Relaxed surfaces of SiC (R3m)

Miller indices refer to the conventional cell with roughly a = 3.0 Å, c = 74.9 Å. A slab's termination, or an adsorbate's site, needn't be the most stable one. Unless it was free, the lattice is the bulk crystal's, which may come from another functional.

A (11-20) slab (70 C and 70 Si atoms), relaxed in r2SCAN+rVV10:
140
Lattice="5.2817 0 0 1.7606 24.9778 0 0 0 22.8682" pbc="T T F"
C 5.263 1.841 6.774
C 3.503 4.299 6.831
C 5.261 6.796 6.828
C 3.515 9.299 6.832
C 5.27 11.799 6.831
C 3.524 14.301 6.832
C 5.28 16.8 6.83
C 3.532 19.302 6.829
C 3.528 24.347 6.789
C 5.274 21.815 6.852
Si 0.182 0.112 7.032
Si 3.67 2.573 7.027
Si 5.097 5.067 7.002
Si 3.671 7.571 7.009
Si 5.106 10.072 7.012
Si 3.68 12.573 7.011
Si 5.116 15.073 7.012
Si 3.691 17.574 7.011
Si 5.114 20.085 7.023
Si 3.703 22.611 7.025
C 2.607 1.854 8.345
Si 0.852 2.486 8.282
C 0.866 4.354 8.341
Si 2.619 4.971 8.301
C 2.617 6.847 8.339
Si 0.867 7.469 8.302
C 0.877 9.346 8.34
Si 2.627 9.971 8.305
C 2.626 11.847 8.34
Si 6.159 12.471 8.305
C 6.169 14.347 8.34
Si 2.637 14.973 8.305
C 2.636 16.85 8.339
Si 6.168 17.473 8.303
C 6.177 19.351 8.338
Si 2.648 19.974 8.303
C 2.648 21.849 8.331
Si 6.183 22.472 8.316
C 6.158 24.336 8.332
Si 4.406 24.972 8.295
Si 0.009 0.005 9.902
C 5.274 1.878 9.882
Si 3.503 2.496 9.902
C 3.487 4.375 9.89
Si 5.256 4.993 9.899
C 5.279 6.874 9.889
Si 3.511 7.492 9.899
C 3.497 9.373 9.89
Si 5.266 9.991 9.9
C 5.288 11.873 9.889
Si 3.52 12.492 9.9
C 3.506 14.374 9.89
Si 5.275 14.992 9.9
C 5.298 16.874 9.888
Si 3.53 17.492 9.9
C 3.516 19.374 9.889
Si 5.285 19.992 9.902
C 5.31 21.871 9.893
Si 3.544 22.491 9.903
C 3.539 24.364 9.884
C 2.623 1.869 11.434
Si 0.855 2.491 11.434
C 0.856 4.371 11.434
Si 2.623 4.988 11.434
C 2.628 6.869 11.434
Si 0.862 7.486 11.434
C 0.866 9.369 11.434
Si 2.633 9.986 11.434
C 2.637 11.869 11.434
Si 6.153 12.486 11.434
C 6.157 14.369 11.434
Si 2.642 14.986 11.434
C 2.647 16.869 11.434
Si 6.163 17.485 11.434
C 6.168 19.367 11.434
Si 2.652 19.985 11.434
C 2.657 21.868 11.434
Si 6.173 22.482 11.434
C 6.167 24.357 11.434
Si 4.398 24.974 11.434
Si 0.009 0.005 12.966
C 5.274 1.878 12.986
Si 3.503 2.496 12.966
C 3.487 4.375 12.978
Si 5.256 4.993 12.969
C 5.279 6.874 12.979
Si 3.511 7.492 12.969
C 3.497 9.373 12.978
Si 5.266 9.991 12.968
C 5.288 11.873 12.979
Si 3.52 12.492 12.968
C 3.506 14.374 12.979
Si 5.275 14.992 12.968
C 5.298 16.874 12.98
Si 3.53 17.492 12.968
C 3.516 19.374 12.979
Si 5.285 19.992 12.966
C 5.31 21.871 12.976
Si 3.544 22.491 12.965
C 3.539 24.364 12.985
C 2.607 1.854 14.523
C 0.866 4.354 14.527
C 2.617 6.847 14.529
C 0.877 9.346 14.528
C 2.626 11.847 14.528
C 6.169 14.347 14.528
C 2.636 16.85 14.529
C 6.177 19.351 14.531
C 2.648 21.849 14.537
C 6.158 24.336 14.536
Si 0.852 2.486 14.586
Si 2.619 4.971 14.567
Si 0.867 7.469 14.566
Si 2.627 9.971 14.563
Si 6.159 12.471 14.564
Si 2.637 14.973 14.563
Si 6.168 17.473 14.566
Si 2.648 19.974 14.565
Si 6.183 22.472 14.552
Si 4.406 24.972 14.573
Si 0.182 0.112 15.837
Si 3.67 2.573 15.841
Si 5.114 20.085 15.845
Si 3.703 22.611 15.843
Si 5.097 5.067 15.866
Si 3.671 7.571 15.859
Si 5.106 10.072 15.856
Si 3.68 12.573 15.857
Si 5.116 15.073 15.856
Si 3.691 17.574 15.858
C 3.503 4.299 16.037
C 5.261 6.796 16.04
C 3.515 9.299 16.036
C 5.27 11.799 16.037
C 3.524 14.301 16.036
C 5.28 16.8 16.038
C 3.532 19.302 16.04
C 5.274 21.815 16.016
C 5.263 1.841 16.094
C 3.528 24.347 16.079

A (10-14) slab (40 C and 40 Si atoms), relaxed in r2SCAN+rVV10 with the first 36 atoms held:
80
Lattice="3.0494 0 0 0 25.2248 0 0 0 25.3138" pbc="T T F"
C 0 21.653 10.433
C 1.525 1.485 10.609
C 1.525 14.105 10.608
Si 0 19.793 10.695
Si 1.525 12.246 10.87
Si 1.525 24.854 10.87
C 0 16.703 11.131
C 1.525 9.156 11.305
Si 0 14.843 11.393
Si 1.525 7.296 11.568
C 0 11.753 11.828
C 0 24.365 11.828
C 1.525 4.207 12.003
Si 0 9.894 12.09
Si 0 22.509 12.09
Si 1.525 2.347 12.265
C 0 6.804 12.526
C 0 19.423 12.525
Si 0 4.944 12.788
Si 0 17.564 12.787
C 1.525 22.022 13.048
C 0 1.854 13.224
C 0 14.474 13.223
Si 1.525 20.162 13.31
Si 0 -0.002 13.485
Si 0 12.614 13.485
C 1.525 17.072 13.746
C 0 9.525 13.92
Si 1.525 15.212 14.008
Si 0 7.665 14.183
C 1.525 12.122 14.443
C 1.525 24.734 14.443
C 0 4.576 14.618
Si 1.525 10.262 14.705
Si 1.525 22.878 14.705
Si 0 2.716 14.88
C 0 18.742 7.333
Si 0 22.371 7.264
Si 0 17.058 7.737
C 1.525 21.42 7.735
Si 1.525 19.499 7.947
C 0 13.705 8.046
Si 0 24.675 8.266
Si 0 12.026 8.441
C 1.525 16.324 8.444
C 0 8.715 8.744
Si 1.525 14.442 8.685
Si 0 7.032 9.14
C 1.525 11.318 9.159
C 1.525 24.018 9.226
C 0 3.753 9.406
Si 1.525 9.445 9.383
Si 1.525 22.193 9.527
Si 0 2.011 9.674
C 1.525 6.346 9.872
C 1.525 19.104 9.881
Si 1.525 4.463 10.061
Si 1.525 17.237 10.167
C 1.525 7.15 15.158
C 1.525 19.752 15.21
Si 1.525 5.289 15.399
Si 1.525 17.898 15.505
C 0 22.362 15.557
C 1.525 2.233 15.737
Si 0 20.645 15.693
C 1.525 14.773 15.914
Si 1.525 0.382 16.128
Si 1.525 12.918 16.203
C 0 17.368 16.325
Si 0 15.649 16.411
C 1.525 9.77 16.636
Si 1.525 7.899 16.913
C 0 12.377 17.018
Si 0 10.657 17.119
C 0 0.582 17.204
Si 1.525 2.735 17.521
C 1.525 4.647 17.46
C 0 7.304 17.708
C 0 1.754 17.923
Si 0 5.582 17.867

A (11-20) slab (110 C and 110 Si atoms), relaxed in r2SCAN+rVV10 with the first 100 atoms held:
220
Lattice="5.2817 0 0 1.7606 24.9778 0 0 0 28.9671" pbc="T T F"
Si 2.641 -0.002 11.434
C 2.641 1.872 11.434
Si 0.88 2.495 11.434
C 0.88 4.373 11.434
Si 2.641 4.993 11.434
C 2.641 6.871 11.434
Si 0.88 7.493 11.434
C 0.88 9.371 11.434
Si 2.641 9.992 11.434
C 2.641 11.87 11.434
Si 0.88 12.491 11.434
C 6.162 14.369 11.434
Si 2.641 14.99 11.434
C 2.641 16.868 11.434
Si 6.162 17.49 11.434
C 6.162 19.367 11.434
Si 2.641 19.989 11.434
C 2.641 21.867 11.434
Si 6.162 22.483 11.434
C 6.162 24.358 11.434
Si 0 -0.002 12.959
C 5.282 1.872 12.959
Si 3.521 2.495 12.959
C 3.521 4.373 12.959
Si 5.282 4.993 12.959
C 5.282 6.871 12.959
Si 3.521 7.493 12.959
C 3.521 9.371 12.959
Si 5.282 9.992 12.959
C 5.282 11.87 12.959
Si 3.521 12.491 12.959
C 3.521 14.369 12.959
Si 5.282 14.99 12.959
C 5.282 16.868 12.959
Si 3.521 17.49 12.959
C 3.521 19.367 12.959
Si 5.282 19.989 12.959
C 5.282 21.867 12.959
Si 3.521 22.483 12.959
C 3.521 24.358 12.959
Si 2.641 -0.002 14.484
C 2.641 1.872 14.484
Si 0.88 2.495 14.484
C 0.88 4.373 14.484
Si 2.641 4.993 14.484
C 2.641 6.871 14.484
Si 0.88 7.493 14.484
C 0.88 9.371 14.484
Si 2.641 9.992 14.484
C 2.641 11.87 14.484
Si 0.88 12.491 14.484
C 6.162 14.369 14.484
Si 2.641 14.99 14.484
C 2.641 16.868 14.484
Si 6.162 17.49 14.484
C 6.162 19.367 14.484
Si 2.641 19.989 14.484
C 2.641 21.867 14.484
Si 6.162 22.483 14.484
C 6.162 24.358 14.484
Si 0 -0.002 16.008
C 5.282 1.872 16.008
Si 3.521 2.495 16.008
C 3.521 4.373 16.008
Si 5.282 4.993 16.008
C 5.282 6.871 16.008
Si 3.521 7.493 16.008
C 3.521 9.371 16.008
Si 5.282 9.992 16.008
C 5.282 11.87 16.008
Si 3.521 12.491 16.008
C 3.521 14.369 16.008
Si 5.282 14.99 16.008
C 5.282 16.868 16.008
Si 3.521 17.49 16.008
C 3.521 19.367 16.008
Si 5.282 19.989 16.008
C 5.282 21.867 16.008
Si 3.521 22.483 16.008
C 3.521 24.358 16.008
Si 2.641 -0.002 17.533
C 2.641 1.872 17.533
Si 0.88 2.495 17.533
C 0.88 4.373 17.533
Si 2.641 4.993 17.533
C 2.641 6.871 17.533
Si 0.88 7.493 17.533
C 0.88 9.371 17.533
Si 2.641 9.992 17.533
C 2.641 11.87 17.533
Si 0.88 12.491 17.533
C 6.162 14.369 17.533
Si 2.641 14.99 17.533
C 2.641 16.868 17.533
Si 6.162 17.49 17.533
C 6.162 19.367 17.533
Si 2.641 19.989 17.533
C 2.641 21.867 17.533
Si 6.162 22.483 17.533
C 6.162 24.358 17.533
C 5.273 1.842 6.776
C 3.515 4.301 6.832
C 5.272 6.798 6.83
C 3.525 9.3 6.832
C 5.275 11.801 6.832
C 3.527 14.302 6.832
C 5.278 16.801 6.831
C 3.53 19.303 6.829
C 3.53 24.348 6.791
C 5.27 21.816 6.852
Si 0.184 0.112 7.033
Si 3.68 2.573 7.028
Si 5.11 5.068 7.002
Si 3.682 7.572 7.009
Si 5.116 10.073 7.011
Si 3.685 12.574 7.011
Si 5.118 15.074 7.011
Si 3.689 17.575 7.01
Si 5.112 20.086 7.022
Si 3.699 22.611 7.026
C 2.617 1.855 8.345
Si 0.863 2.486 8.283
C 0.88 4.355 8.34
Si 2.633 4.973 8.302
C 2.628 6.848 8.339
Si 0.879 7.471 8.301
C 0.888 9.347 8.338
Si 2.637 9.972 8.304
C 2.631 11.848 8.339
Si 0.882 12.472 8.304
C 6.172 14.348 8.339
Si 2.639 14.973 8.304
C 2.633 16.85 8.337
Si 6.166 17.474 8.303
C 6.174 19.352 8.336
Si 2.644 19.974 8.303
C 2.643 21.849 8.329
Si 6.178 22.473 8.317
C 6.159 24.337 8.332
Si 4.407 24.972 8.296
Si 0.009 0.005 9.903
C 5.288 1.88 9.885
Si 3.517 2.497 9.9
C 3.503 4.378 9.892
Si 5.274 4.994 9.899
C 5.293 6.876 9.891
Si 3.522 7.493 9.898
C 3.507 9.375 9.891
Si 5.278 9.992 9.898
C 5.295 11.875 9.891
Si 3.524 12.492 9.899
C 3.508 14.375 9.891
Si 5.279 14.992 9.899
C 5.296 16.875 9.89
Si 3.525 17.492 9.899
C 3.51 19.374 9.89
Si 5.281 19.991 9.9
C 5.301 21.871 9.893
Si 3.534 22.489 9.904
C 3.538 24.364 9.886
Si 0.009 0.005 19.065
C 5.288 1.88 19.082
Si 3.517 2.497 19.067
C 3.503 4.378 19.075
Si 5.274 4.994 19.068
C 5.293 6.876 19.076
Si 3.522 7.493 19.069
C 3.507 9.375 19.076
Si 5.278 9.992 19.069
C 5.295 11.875 19.076
Si 3.524 12.492 19.068
C 3.508 14.375 19.076
Si 5.279 14.992 19.068
C 5.296 16.875 19.077
Si 3.525 17.492 19.068
C 3.51 19.374 19.077
Si 5.281 19.991 19.067
C 5.301 21.871 19.074
Si 3.534 22.489 19.063
C 3.538 24.364 19.081
C 2.617 1.855 20.622
C 0.88 4.355 20.627
C 2.628 6.848 20.628
C 0.888 9.347 20.629
C 2.631 11.848 20.628
C 6.172 14.348 20.628
C 2.633 16.85 20.63
C 6.174 19.352 20.631
C 2.643 21.849 20.638
C 6.159 24.337 20.635
Si 0.863 2.486 20.684
Si 2.633 4.973 20.665
Si 0.879 7.471 20.666
Si 2.637 9.972 20.663
Si 0.882 12.472 20.663
Si 2.639 14.973 20.663
Si 6.166 17.474 20.664
Si 2.644 19.974 20.664
Si 6.178 22.473 20.65
Si 4.407 24.972 20.671
Si 0.184 0.112 21.934
Si 3.68 2.573 21.939
Si 5.112 20.086 21.945
Si 3.699 22.611 21.941
Si 5.11 5.068 21.965
Si 3.682 7.572 21.958
Si 5.116 10.073 21.956
Si 3.685 12.574 21.956
Si 5.118 15.074 21.956
Si 3.689 17.575 21.957
C 3.515 4.301 22.136
C 5.272 6.798 22.138
C 3.525 9.3 22.135
C 5.275 11.801 22.135
C 3.527 14.302 22.135
C 5.278 16.801 22.136
C 3.53 19.303 22.138
C 5.27 21.816 22.115
C 5.273 1.842 22.191
C 3.53 24.348 22.176
